Relaxed structures from a DFT study of the reaction O-Si(nPr)(OMe)2* + H2O → O-Si(nPr)(OH)(OMe)* + MeOH (co-reactant's ligand exchange; following O-H* + Si(nPr)(OMe)3 → O-Si(nPr)(OMe)2* + MeOH; the grafted Si is bonded to one O of the surface) on α-cristobalite SiO2(101) with 4.9 single silanols per nm²

They can include metastable forms and reference structures, such as a clean host or a free molecule. Learned potentials proposed many of the starting structures, and made any amorphous part.

A slab (C5H28O66Si33), relaxed in r2SCAN+rVV10 with the first 40 atoms held:
132
Lattice="12.8567 0 0 -2.0524 12.6918 0 0 0 25" pbc="T T F"
H 7.08 2.814 6
H 3.353 5.987 6
H -0.375 9.16 6
H 8.755 12.333 6
H 1.73 0.184 6.474
H 10.859 3.357 6.474
H 7.132 6.53 6.474
H 3.405 9.703 6.474
O 5.86 1.102 7.332
O 2.133 4.275 7.332
O 11.262 7.448 7.332
O 7.535 10.621 7.332
Si 6.589 2.542 7.355
Si 2.862 5.715 7.355
Si -0.866 8.888 7.355
Si 8.264 12.061 7.355
Si 2.254 0.295 7.843
O 9.267 0.518 7.774
Si 11.383 3.467 7.843
O 5.539 3.691 7.774
Si 7.656 6.64 7.843
O 1.812 6.864 7.774
Si 3.929 9.813 7.843
O 10.941 10.037 7.774
O 0 2.816 7.898
O 9.129 5.989 7.898
O 5.402 9.162 7.898
O 1.675 12.335 7.898
Si 5.232 0.017 8.345
O 2.383 1.84 8.29
Si 1.505 3.19 8.345
O 11.512 5.013 8.29
Si 10.634 6.363 8.345
O 7.785 8.186 8.29
Si 6.907 9.536 8.345
O 4.058 11.358 8.29
O 7.806 2.577 8.414
O 4.078 5.75 8.414
O 0.351 8.923 8.414
O 9.481 12.096 8.414
Si 10.773 11.238 8.845
Si 9.11 1.721 8.85
O 10.408 2.68 8.862
Si 5.377 4.889 8.853
O 6.679 5.846 8.864
Si 1.651 8.064 8.853
O 2.952 9.021 8.865
O -0.773 12.184 8.868
O 5.256 0.638 9.84
O 1.534 3.839 9.817
O 10.684 7.008 9.821
O 6.91 10.172 9.829
O 5.186 4.291 10.342
O 10.495 10.665 10.329
O 8.956 1.154 10.352
O 1.467 7.492 10.356
O 0.173 2.1 11.232
O 9.234 5.317 11.198
O 1.791 11.634 11.234
Si 4.627 0.364 11.302
Si 0.903 3.546 11.266
Si 10.017 6.732 11.256
O 5.509 8.502 11.281
Si 6.284 9.926 11.296
O -0.154 4.714 11.629
O 8.99 7.923 11.604
O 3.599 1.551 11.685
O 5.281 11.124 11.686
Si 11.053 10.815 11.834
Si 9.451 1.366 11.881
Si 5.689 4.489 11.87
Si 1.948 7.662 11.893
O -0.334 10.152 11.894
O 10.924 0.753 12.13
O 7.172 3.888 12.085
O 3.426 7.069 12.13
O 5.802 6.056 12.233
O 9.575 2.933 12.263
Si 8.708 4.289 12.341
O 2.028 9.219 12.33
Si 1.167 10.584 12.291
O -1.639 12.361 12.272
O 5.777 0.355 12.436
Si 12.482 1.078 12.374
O 2.081 3.6 12.366
O 11.175 6.732 12.39
Si 4.977 7.435 12.383
O 7.481 9.933 12.384
O 8.392 0.612 12.824
Si 3.375 2.719 12.789
O 4.67 3.693 12.842
Si -0.37 5.858 12.753
O 0.91 6.846 12.834
Si 8.773 9.044 12.753
O 10.067 10.017 12.843
Si 5.098 12.269 12.829
O 1.186 11.292 13.737
O -0.122 1.764 13.833
O 8.901 5.012 13.797
O 5.166 8.045 13.875
H 0.804 1.789 14.123
O 2.953 2.118 14.23
H 9.792 4.949 14.166
O -0.71 5.163 14.189
H 8.679 7.383 14.244
H 6.069 8.242 14.153
O 8.436 8.314 14.169
H -0.371 4.272 14.328
O 5.042 11.684 14.324
H -0.703 9.339 14.48
H 4.321 11.109 14.634
H 3.406 1.367 14.663
H 2.868 8.32 15.186
Si 1.532 11.177 15.314
H 0.464 8.393 15.369
C -0.367 9.094 15.492
O 2.94 10.368 15.544
O 3.892 0.044 15.728
H 11.061 7.483 15.722
C 3.085 9.018 15.994
C 11.357 8.4 16.235
C 0.114 10.379 16.192
H -0.71 11.101 16.237
H 4.12 8.881 16.298
H 10.478 9.045 16.302
H 5.828 0.195 16.467
C 4.805 0.442 16.756
H 2.426 8.824 16.843
H 4.71 1.52 16.877
H -1.197 8.131 17.25
H 0.38 10.165 17.234
H 2.511 12.648 17.704

A slab (C5H28O66Si33), relaxed in r2SCAN+rVV10 with the first 40 atoms held:
132
Lattice="12.8567 0 0 -2.0524 12.6918 0 0 0 25" pbc="T T F"
H 7.08 2.814 6
H 3.353 5.987 6
H -0.375 9.16 6
H 8.755 12.333 6
H 1.73 0.184 6.474
H 10.859 3.357 6.474
H 7.132 6.53 6.474
H 3.405 9.703 6.474
O 5.86 1.102 7.332
O 2.133 4.275 7.332
O 11.262 7.448 7.332
O 7.535 10.621 7.332
Si 6.589 2.542 7.355
Si 2.862 5.715 7.355
Si -0.866 8.888 7.355
Si 8.264 12.061 7.355
Si 2.254 0.295 7.843
O 9.267 0.518 7.774
Si 11.383 3.467 7.843
O 5.539 3.691 7.774
Si 7.656 6.64 7.843
O 1.812 6.864 7.774
Si 3.929 9.813 7.843
O 10.941 10.037 7.774
O 0 2.816 7.898
O 9.129 5.989 7.898
O 5.402 9.162 7.898
O 1.675 12.335 7.898
Si 5.232 0.017 8.345
O 2.383 1.84 8.29
Si 1.505 3.19 8.345
O 11.512 5.013 8.29
Si 10.634 6.363 8.345
O 7.785 8.186 8.29
Si 6.907 9.536 8.345
O 4.058 11.358 8.29
O 7.806 2.577 8.414
O 4.078 5.75 8.414
O 0.351 8.923 8.414
O 9.481 12.096 8.414
Si 9.11 1.721 8.849
Si 1.643 8.064 8.843
Si 10.776 11.238 8.844
O 10.408 2.679 8.862
Si 5.377 4.892 8.859
O 6.681 5.847 8.864
O 2.953 9.012 8.87
O -0.771 12.186 8.866
O 5.276 0.637 9.838
O 1.56 3.838 9.817
O 10.678 7.005 9.823
O 6.912 10.136 9.848
O 8.963 1.137 10.345
O 1.368 7.478 10.322
O 10.535 10.661 10.331
O 5.191 4.337 10.368
O 0.228 2.055 11.192
O 9.285 5.292 11.225
O 1.906 11.558 11.225
Si 4.688 0.316 11.306
Si 0.946 3.504 11.264
Si 10.057 6.712 11.279
O 5.573 8.441 11.346
Si 6.35 9.865 11.339
O 3.623 1.461 11.713
O -0.126 4.646 11.652
O 9.033 7.89 11.67
O 3.432 6.947 11.847
Si 1.953 7.578 11.82
Si -1.725 10.803 11.823
O 5.33 11.046 11.757
Si 9.498 1.339 11.861
Si 5.706 4.473 11.901
O -0.254 10.134 11.866
O 10.976 0.722 12.074
O 7.197 3.878 12.055
Si 12.53 1.049 12.341
O 9.605 2.902 12.252
Si 8.734 4.257 12.349
O 2.1 9.124 12.298
Si 1.26 10.505 12.264
O -1.561 12.348 12.265
O 5.854 0.331 12.421
O 2.124 3.531 12.368
O 5.782 6.016 12.387
O 11.246 6.704 12.377
Si 4.906 7.371 12.365
O 7.563 9.889 12.404
O 8.468 0.568 12.823
Si 3.412 2.648 12.799
O 4.711 3.611 12.842
Si -0.326 5.806 12.762
O 0.977 6.767 12.824
Si 8.875 9.036 12.808
O 10.161 10.019 12.843
Si 5.166 12.244 12.844
O 1.317 11.191 13.723
O -0.103 1.753 13.797
O 8.87 4.935 13.823
O 4.859 7.971 13.876
H 4.259 8.711 14.026
H 0.812 1.755 14.118
O 3.002 2.051 14.25
H 9.765 5.012 14.176
O -0.666 5.129 14.204
H -0.39 4.212 14.32
O 8.756 8.389 14.285
H 8.294 7.549 14.359
O 5.092 11.716 14.363
H -0.414 9.059 14.54
H 4.377 11.12 14.644
H 3.47 1.298 14.654
Si 1.68 11.044 15.285
O 3.079 10.153 15.364
H 0.781 8.215 15.497
C -0.088 8.88 15.57
O 1.981 12.595 15.732
H 11.394 7.23 15.859
C 0.32 10.218 16.214
H -0.541 10.896 16.235
C -1.207 8.18 16.33
H 10.75 8.796 16.346
H 4.459 8.995 16.343
H 5.928 0.022 16.577
C 3.504 9.471 16.556
C 4.897 0.308 16.795
H 2.777 8.706 16.832
H 4.839 1.392 16.873
H 0.6 10.062 17.263
H -0.909 7.978 17.362
H 3.631 10.172 17.384
H 2.525 12.564 17.746

A slab (C5H28O66Si33), relaxed in r2SCAN+rVV10 with the first 40 atoms held:
132
Lattice="12.8567 0 0 -2.0524 12.6918 0 0 0 25" pbc="T T F"
H 7.08 2.814 6
H 3.353 5.987 6
H -0.375 9.16 6
H 8.755 12.333 6
H 1.73 0.184 6.474
H 10.859 3.357 6.474
H 7.132 6.53 6.474
H 3.405 9.703 6.474
O 5.86 1.102 7.332
O 2.133 4.275 7.332
O 11.262 7.448 7.332
O 7.535 10.621 7.332
Si 6.589 2.542 7.355
Si 2.862 5.715 7.355
Si -0.866 8.888 7.355
Si 8.264 12.061 7.355
Si 2.254 0.294 7.843
O 9.266 0.518 7.774
Si 11.383 3.467 7.843
O 5.539 3.691 7.774
Si 7.656 6.64 7.843
O 1.812 6.864 7.774
Si 3.929 9.813 7.843
O 10.942 10.037 7.774
O 0 2.816 7.898
O 9.129 5.989 7.898
O 5.402 9.162 7.898
O 1.675 12.335 7.898
Si 5.232 0.017 8.345
O 2.383 1.84 8.29
Si 1.505 3.19 8.345
O 11.512 5.013 8.29
Si 10.634 6.363 8.345
O 7.785 8.186 8.29
Si 6.907 9.536 8.345
O 4.058 11.358 8.29
O 7.806 2.577 8.414
O 4.078 5.75 8.414
O 0.351 8.923 8.414
O 9.48 12.096 8.414
Si 10.773 11.238 8.846
Si 9.109 1.72 8.851
O 10.408 2.679 8.863
Si 5.377 4.89 8.853
O 6.679 5.847 8.864
Si 1.65 8.065 8.853
O 2.952 9.021 8.865
O -0.774 12.185 8.867
O 5.254 0.634 9.842
O 1.533 3.84 9.816
O 10.679 7.011 9.82
O 6.915 10.172 9.829
O 5.19 4.299 10.345
O 10.503 10.661 10.329
O 8.954 1.149 10.352
O 1.464 7.491 10.354
O 0.163 2.116 11.24
O 9.23 5.328 11.205
Si 4.628 0.378 11.309
Si 0.899 3.559 11.266
Si 10.014 6.742 11.258
O 5.503 8.512 11.283
Si 6.286 9.932 11.294
O 1.777 11.656 11.264
O -0.152 4.734 11.622
O 8.992 7.936 11.609
O 3.613 1.581 11.681
O 5.284 11.135 11.671
Si 11.058 10.819 11.836
Si 9.451 1.366 11.879
Si 5.694 4.505 11.872
Si 1.949 7.669 11.887
O -0.332 10.152 11.913
O 10.923 0.751 12.128
O 7.172 3.897 12.091
O 3.425 7.067 12.119
O 5.81 6.073 12.233
O 9.575 2.935 12.252
Si 8.711 4.292 12.345
O 2.04 9.229 12.313
Si 1.168 10.587 12.309
O -1.631 12.37 12.255
O 5.782 0.362 12.439
Si 12.48 1.081 12.373
O 2.076 3.616 12.367
O 11.173 6.743 12.389
Si 4.972 7.444 12.383
O 7.476 9.937 12.39
O 8.393 0.615 12.828
Si 3.377 2.746 12.788
O 4.668 3.723 12.846
Si -0.369 5.875 12.751
O 0.909 6.865 12.836
Si 8.775 9.057 12.759
O 10.062 10.038 12.845
Si 5.101 12.27 12.825
O -0.126 1.748 13.84
O 8.909 4.999 13.805
O 1.18 11.257 13.773
O 5.142 8.057 13.877
H 0.798 1.759 14.136
O 2.966 2.136 14.228
H 9.804 4.942 14.167
O -0.712 5.178 14.185
H 6.04 8.27 14.16
O 8.45 8.331 14.179
H -0.33 4.309 14.35
H 8.694 7.401 14.256
O 5.057 11.662 14.312
H 3.498 1.426 14.648
H 4.36 11.058 14.619
H 2.345 8.428 15.047
H -1.242 11.755 14.968
Si 1.634 11.321 15.323
O 4.236 0.164 15.512
O 2.93 10.356 15.599
C 2.812 8.955 15.882
H 3.813 8.559 16.019
C -1.037 11.818 16.041
H 1.264 0.175 16.24
H -0.094 9.879 16.232
H 6.1 0.193 16.417
C 0.174 10.933 16.382
C 5.094 0.58 16.58
H 5.117 1.668 16.577
H 10.279 10.401 16.587
H 9.727 12.075 16.55
H 2.224 8.801 16.788
C 10.567 11.43 16.813
H 0.429 11.029 17.444
H 4.714 0.234 17.544
H 10.73 11.506 17.891

A slab (C5H28O66Si33), relaxed in r2SCAN+rVV10 with the first 40 atoms held:
132
Lattice="12.8567 0 0 -2.0524 12.6918 0 0 0 25" pbc="T T F"
H 7.08 2.814 6
H 3.353 5.987 6
H -0.375 9.16 6
H 8.755 12.333 6
H 1.73 0.184 6.474
H 10.859 3.357 6.474
H 7.132 6.53 6.474
H 3.405 9.703 6.474
O 5.86 1.102 7.332
O 2.133 4.275 7.332
O 11.262 7.448 7.332
O 7.535 10.621 7.332
Si 6.589 2.542 7.355
Si 2.862 5.715 7.355
Si -0.866 8.888 7.355
Si 8.264 12.061 7.355
Si 2.254 0.295 7.843
O 9.267 0.518 7.774
Si 11.383 3.467 7.843
O 5.539 3.691 7.774
Si 7.656 6.64 7.843
O 1.812 6.864 7.774
Si 3.929 9.813 7.843
O 10.941 10.037 7.774
O 0 2.816 7.898
O 9.129 5.989 7.898
O 5.402 9.162 7.898
O 1.675 12.335 7.898
Si 5.232 0.017 8.345
O 2.383 1.84 8.29
Si 1.505 3.19 8.345
O 11.512 5.013 8.29
Si 10.634 6.363 8.345
O 7.785 8.186 8.29
Si 6.907 9.536 8.345
O 4.058 11.358 8.29
O 7.806 2.577 8.414
O 4.078 5.75 8.414
O 0.351 8.923 8.414
O 9.481 12.096 8.414
Si 10.773 11.238 8.845
Si 9.11 1.721 8.851
O 10.408 2.68 8.862
Si 5.377 4.89 8.852
O 6.68 5.846 8.864
Si 1.65 8.065 8.853
O 2.952 9.021 8.865
O -0.773 12.184 8.867
O 5.249 0.622 9.847
O 1.532 3.839 9.817
O 10.684 7.011 9.819
O 6.918 10.169 9.83
O 5.188 4.297 10.343
O 10.496 10.662 10.327
O 8.957 1.156 10.355
O 1.463 7.499 10.358
O 0.172 2.103 11.235
O 9.233 5.317 11.19
Si 4.626 0.372 11.316
Si 0.898 3.551 11.266
Si 10.013 6.733 11.252
O 5.485 8.513 11.269
Si 6.278 9.928 11.29
O 1.771 11.651 11.289
O -0.16 4.719 11.624
O 8.981 7.922 11.596
O 3.615 1.58 11.681
O 5.285 11.138 11.664
Si 11.045 10.812 11.836
Si 9.451 1.37 11.884
Si 5.689 4.508 11.869
Si 1.939 7.668 11.896
O -0.345 10.144 11.908
O 10.924 0.759 12.135
O 7.169 3.901 12.09
O 3.417 7.071 12.13
O 5.804 6.076 12.225
O 9.569 2.937 12.267
Si 8.707 4.296 12.34
O 2.018 9.224 12.342
Si 1.146 10.584 12.328
O -1.642 12.36 12.267
O 5.783 0.358 12.443
Si 12.483 1.078 12.376
O 2.074 3.61 12.368
O 11.167 6.734 12.386
Si 4.966 7.447 12.377
O 7.46 9.912 12.395
O 8.393 0.614 12.829
Si 3.378 2.743 12.788
O 4.665 3.726 12.845
Si -0.378 5.861 12.752
O 0.903 6.848 12.833
Si 8.765 9.036 12.751
O 10.044 10.025 12.835
Si 5.103 12.266 12.824
O -0.114 1.757 13.837
O 8.901 5.027 13.792
O 1.122 11.252 13.795
O 5.149 8.063 13.868
H 0.813 1.78 14.124
H 6.048 8.282 14.145
O 2.974 2.128 14.228
H 9.794 4.973 14.159
O -0.722 5.163 14.184
H 8.647 7.347 14.207
O 8.465 8.294 14.17
H -0.372 4.277 14.33
O 5.065 11.648 14.306
H 3.511 1.415 14.638
H 0.035 8.822 14.63
H 4.359 11.054 14.612
H 2.519 8.371 15.003
H 11.226 8.408 15.005
H -1.359 10.88 15.038
Si 1.635 11.309 15.328
C -0.726 8.859 15.415
O 4.274 0.146 15.477
O 2.939 10.339 15.55
C 2.877 8.943 15.861
C -0.995 10.284 15.879
H 3.883 8.611 16.1
H -0.379 8.231 16.239
H 6.132 0.18 16.395
H 5.144 1.653 16.55
C 0.234 10.972 16.499
C 5.124 0.564 16.551
H 11.052 10.274 16.614
H 2.217 8.771 16.714
H -0.062 11.943 16.912
H 0.596 10.387 17.352
H 4.738 0.218 17.515

A slab (C5H30O67Si33), relaxed in r2SCAN+rVV10 with the first 40 atoms held:
135
Lattice="12.8567 0 0 -2.0524 12.6918 0 0 0 25" pbc="T T F"
H 7.08 2.814 6
H 3.353 5.987 6
H -0.375 9.16 6
H 8.755 12.333 6
H 1.73 0.184 6.474
H 10.859 3.357 6.474
H 7.132 6.53 6.474
H 3.405 9.703 6.474
O 5.86 1.102 7.332
O 2.133 4.275 7.332
O 11.262 7.448 7.332
O 7.535 10.621 7.332
Si 6.589 2.542 7.355
Si 2.862 5.715 7.355
Si -0.866 8.888 7.355
Si 8.264 12.061 7.355
Si 2.254 0.295 7.843
O 9.267 0.518 7.774
Si 11.383 3.467 7.843
O 5.539 3.691 7.774
Si 7.656 6.64 7.843
O 1.812 6.864 7.774
Si 3.929 9.813 7.843
O 10.941 10.037 7.774
O 0 2.816 7.898
O 9.129 5.989 7.898
O 5.402 9.162 7.898
O 1.675 12.335 7.898
Si 5.232 0.017 8.345
O 2.383 1.84 8.29
Si 1.505 3.19 8.345
O 11.512 5.013 8.29
Si 10.634 6.363 8.345
O 7.785 8.186 8.29
Si 6.907 9.536 8.345
O 4.058 11.358 8.29
O 7.806 2.577 8.414
O 4.078 5.75 8.414
O 0.351 8.923 8.414
O 9.481 12.096 8.414
Si 10.776 11.24 8.841
Si 9.11 1.722 8.852
O 10.409 2.679 8.863
Si 5.377 4.891 8.857
O 6.681 5.846 8.863
Si 1.644 8.064 8.85
O 2.953 9.015 8.867
O -0.772 12.187 8.867
O 5.258 0.621 9.849
O 1.54 3.854 9.808
O 10.691 7.011 9.818
O 6.925 10.133 9.849
O 1.389 7.497 10.34
O 10.521 10.666 10.326
O 8.964 1.158 10.359
O 5.195 4.31 10.354
O 0.21 2.087 11.206
O 9.262 5.301 11.191
Si 4.66 0.348 11.324
Si 0.919 3.543 11.254
Si 10.043 6.716 11.256
Si 6.324 9.887 11.329
O 1.855 11.603 11.301
O 5.536 8.481 11.36
O -0.16 4.684 11.632
O 9.011 7.901 11.618
O 3.625 1.527 11.71
O 5.338 11.106 11.706
Si -1.75 10.82 11.821
Si 9.484 1.365 11.881
Si 5.699 4.499 11.885
O 3.418 6.974 11.917
Si 1.947 7.613 11.853
O -0.289 10.144 11.887
O 10.962 0.756 12.112
O 7.186 3.894 12.079
O 9.587 2.927 12.28
O 2.105 3.602 12.342
Si 8.722 4.288 12.341
O 5.8 6.052 12.299
O 2.056 9.158 12.336
Si 1.211 10.533 12.328
O -1.591 12.365 12.261
O 5.834 0.354 12.439
Si 12.521 1.077 12.358
O 11.202 6.72 12.384
Si 4.905 7.4 12.402
O 7.523 9.893 12.426
O 8.451 0.588 12.841
Si 3.387 2.72 12.787
O 4.692 3.674 12.848
Si -0.355 5.832 12.757
O 0.941 6.795 12.829
Si 8.85 9.034 12.756
O 10.113 10.037 12.826
Si 5.146 12.263 12.826
O -0.085 1.769 13.813
O 8.906 5.025 13.791
O 1.191 11.196 13.797
O 4.796 7.956 13.893
H 0.843 1.805 14.1
O 2.943 2.132 14.227
H 9.8 4.987 14.157
O -0.711 5.139 14.189
H 8.624 7.359 14.216
O 8.696 8.323 14.219
H -0.382 4.243 14.326
O 5.09 11.653 14.327
H 5.459 8.471 14.423
H 3.461 1.408 14.645
H 0.232 8.758 14.683
H 4.314 11.161 14.662
H 11.436 8.249 15.002
H -1.318 10.727 14.992
H 6.247 10.288 15.066
H 7.279 9.131 15.18
H 2.753 8.377 15.331
Si 1.648 11.316 15.343
C -0.562 8.764 15.436
O 6.376 9.394 15.422
O 4.234 0.178 15.463
O 2.991 10.425 15.632
C -0.937 10.178 15.857
C 3.019 9.075 16.123
H -0.21 8.175 16.287
H 4.035 8.868 16.448
H 6.028 0.24 16.503
H 5.069 1.739 16.482
C 0.228 10.963 16.484
C 5.021 0.654 16.56
H 11.095 10.133 16.573
H -0.134 11.936 16.837
H 2.332 8.969 16.965
H 0.591 10.443 17.378
H 4.564 0.385 17.516

A slab (C5H30O67Si33), relaxed in r2SCAN+rVV10 with the first 40 atoms held:
135
Lattice="12.8567 0 0 -2.0524 12.6918 0 0 0 25" pbc="T T F"
H 7.08 2.814 6
H 3.353 5.987 6
H -0.375 9.16 6
H 8.755 12.333 6
H 1.73 0.184 6.474
H 10.859 3.357 6.474
H 7.132 6.53 6.474
H 3.405 9.703 6.474
O 5.86 1.102 7.332
O 2.133 4.275 7.332
O 11.262 7.448 7.332
O 7.535 10.621 7.332
Si 6.589 2.542 7.355
Si 2.862 5.715 7.355
Si -0.866 8.888 7.355
Si 8.264 12.061 7.355
Si 2.254 0.295 7.843
O 9.267 0.518 7.774
Si 11.383 3.467 7.843
O 5.539 3.691 7.774
Si 7.656 6.64 7.843
O 1.812 6.864 7.774
Si 3.929 9.813 7.843
O 10.941 10.037 7.774
O 0 2.816 7.898
O 9.129 5.989 7.898
O 5.402 9.162 7.898
O 1.675 12.335 7.898
Si 5.232 0.017 8.345
O 2.383 1.84 8.29
Si 1.505 3.19 8.345
O 11.512 5.013 8.29
Si 10.634 6.363 8.345
O 7.785 8.186 8.29
Si 6.907 9.536 8.345
O 4.058 11.358 8.29
O 7.806 2.577 8.414
O 4.078 5.75 8.414
O 0.351 8.923 8.414
O 9.481 12.096 8.414
Si 10.778 11.239 8.842
Si 9.109 1.722 8.851
O 10.409 2.678 8.862
Si 5.378 4.891 8.853
O 6.679 5.849 8.862
Si 1.645 8.064 8.852
O 2.952 9.016 8.866
O -0.772 12.189 8.867
O 5.251 0.632 9.836
O 1.559 3.839 9.82
O 10.678 7.024 9.814
O 6.893 10.137 9.849
O 5.208 4.29 10.341
O 1.399 7.497 10.342
O 10.548 10.655 10.328
O 8.96 1.153 10.356
O 0.191 2.114 11.22
O 9.255 5.333 11.201
Si 4.657 0.397 11.314
Si 0.927 3.555 11.271
Si 10.039 6.746 11.261
Si 6.323 9.936 11.348
O 1.882 11.643 11.371
O 5.525 8.541 11.451
O -0.129 4.72 11.631
O 9.012 7.932 11.638
O 3.609 1.575 11.66
O 5.351 11.169 11.731
Si -1.722 10.826 11.821
Si 9.498 1.381 11.869
Si 5.723 4.506 11.864
O 3.434 6.972 11.914
Si 1.967 7.625 11.852
O -0.255 10.168 11.916
O 10.964 0.745 12.096
O 7.203 3.889 12.076
O 9.621 2.948 12.238
O 5.833 6.067 12.232
O -1.57 12.382 12.23
Si 12.518 1.077 12.35
Si 8.737 4.296 12.339
O 2.098 9.176 12.309
O 5.856 0.494 12.394
O 2.086 3.582 12.4
O 11.212 6.749 12.373
Si 4.916 7.39 12.428
O 7.557 9.978 12.4
Si 1.246 10.543 12.372
Si 3.412 2.736 12.778
O 4.699 3.709 12.831
Si -0.345 5.868 12.754
O 0.949 6.833 12.837
Si 8.852 9.083 12.761
O 10.14 10.054 12.831
Si 5.129 12.353 12.809
O 8.465 0.637 12.857
O -0.105 1.736 13.824
O 8.919 5 13.801
O 1.252 11.147 13.865
O 4.821 7.815 13.96
H 0.81 1.731 14.138
O 3.083 2.079 14.228
H 9.82 4.994 14.154
O -0.72 5.177 14.182
O 8.627 8.42 14.232
H 8.561 7.458 14.278
O 4.894 11.747 14.299
H -0.342 4.311 14.362
H 5.4 8.443 14.47
H 3.704 1.416 14.58
H 4.067 12.044 14.728
H 3.136 9.4 14.774
H -1.661 11.559 14.75
H 7.132 9.366 15.133
H 5.93 10.367 15.063
H -0.621 9.367 15.316
O 6.208 9.495 15.39
Si 1.377 11.456 15.449
O 2.536 12.676 15.449
H 10.528 9.343 15.729
H 2.36 8.225 15.844
C 2.838 9.205 15.803
C -1.453 11.323 15.796
H 1.77 0.446 16.05
C -1.376 9.812 15.971
C -0.178 12.063 16.235
O 1.917 10.189 16.289
H 3.726 9.2 16.433
H 10.556 11.716 16.364
H 5.818 1.252 16.492
C 5.019 0.543 16.704
H -1.109 9.547 16.997
H 4.193 1.067 17.189
H -0.045 11.952 17.318
H 3.34 12.449 17.363

A slab (C5H30O67Si33), relaxed in r2SCAN+rVV10 with the first 40 atoms held:
135
Lattice="12.8567 0 0 -2.0524 12.6918 0 0 0 25" pbc="T T F"
H 7.08 2.814 6
H 3.353 5.987 6
H -0.375 9.16 6
H 8.755 12.333 6
H 1.73 0.184 6.474
H 10.859 3.357 6.474
H 7.132 6.53 6.474
H 3.405 9.703 6.474
O 5.86 1.102 7.332
O 2.133 4.275 7.332
O 11.262 7.448 7.332
O 7.535 10.621 7.332
Si 6.589 2.542 7.355
Si 2.862 5.715 7.355
Si -0.866 8.888 7.355
Si 8.264 12.061 7.355
Si 2.254 0.295 7.843
O 9.267 0.518 7.774
Si 11.383 3.467 7.843
O 5.539 3.691 7.774
Si 7.656 6.64 7.843
O 1.812 6.864 7.774
Si 3.929 9.813 7.843
O 10.941 10.037 7.774
O 0 2.816 7.898
O 9.129 5.989 7.898
O 5.402 9.162 7.898
O 1.675 12.335 7.898
Si 5.232 0.017 8.345
O 2.383 1.84 8.29
Si 1.505 3.19 8.345
O 11.512 5.013 8.29
Si 10.634 6.363 8.345
O 7.785 8.186 8.29
Si 6.907 9.536 8.345
O 4.058 11.358 8.29
O 7.806 2.577 8.414
O 4.078 5.75 8.414
O 0.351 8.923 8.414
O 9.481 12.096 8.414
Si 9.102 1.721 8.843
Si 5.38 4.892 8.846
O 10.409 2.67 8.865
O 6.68 5.85 8.863
Si 1.65 8.064 8.856
O 2.952 9.02 8.865
Si 10.774 11.241 8.853
O -0.769 12.183 8.866
O 1.571 3.803 9.837
O 10.691 7.01 9.819
O 6.929 10.173 9.828
O 5.261 0.601 9.854
O 8.847 1.156 10.327
O 5.204 4.292 10.333
O 1.461 7.493 10.36
O 10.514 10.717 10.361
O 0.18 2.057 11.207
O 9.27 5.287 11.184
O 5.478 8.503 11.228
Si 4.653 0.346 11.326
Si 0.929 3.49 11.282
Si 10.042 6.708 11.256
Si 6.281 9.91 11.279
O 1.791 11.63 11.322
O -0.121 4.672 11.618
O 9.006 7.889 11.617
O 3.651 1.56 11.686
O 5.286 11.115 11.665
Si 9.42 1.332 11.827
O 10.884 0.669 11.899
Si 5.72 4.514 11.85
Si 1.937 7.642 11.9
Si 11.027 10.852 11.888
O -0.358 10.199 11.974
O 7.193 3.898 12.08
O 3.426 7.065 12.123
O 9.583 2.89 12.237
O 5.832 6.083 12.2
Si 12.378 1.091 12.34
Si 8.741 4.261 12.329
O 2.075 3.508 12.428
O 11.206 6.697 12.379
Si 4.977 7.443 12.351
O 1.989 9.194 12.363
O 7.454 9.87 12.391
Si 1.155 10.576 12.367
O -1.704 12.383 12.41
O 5.803 0.336 12.462
O 8.41 0.584 12.83
Si 3.438 2.719 12.798
O 4.683 3.75 12.821
Si -0.353 5.802 12.752
O 0.924 6.797 12.842
Si 8.767 9.01 12.759
Si 5.122 12.237 12.831
O 10.031 10.016 12.853
O 12.381 1.919 13.728
O 8.947 4.976 13.785
O 5.178 8.073 13.834
O 1.181 11.227 13.846
H 9.845 4.926 14.143
H 6.084 8.257 14.112
H -0.502 4.12 14.195
O -0.698 5.069 14.165
H 8.657 7.329 14.223
O 8.461 8.273 14.18
O 3.243 2.084 14.281
O 5.101 11.609 14.31
H 0.029 1.575 14.513
H 3.845 1.376 14.593
H 0.056 8.77 14.622
H 4.446 10.947 14.586
H 2.576 8.228 14.936
H 11.23 8.42 14.99
H -1.253 10.854 15.116
H 1.869 1.494 15.239
C -0.699 8.809 15.412
Si 1.753 11.196 15.361
O 3.026 10.18 15.513
O 4.417 0.017 15.553
H 1.149 0.175 15.586
O 1.069 1.13 15.672
C 2.93 8.781 15.807
C -0.897 10.223 15.94
H 3.925 8.427 16.061
H -0.378 8.133 16.208
H 4.181 12.623 16.549
H 5.354 1.475 16.635
H 2.251 8.612 16.645
C 0.379 10.822 16.562
C 5.251 0.391 16.655
H 11.162 10.222 16.687
H 0.146 11.755 17.089
H 0.75 10.145 17.34
H 4.798 0.098 17.606
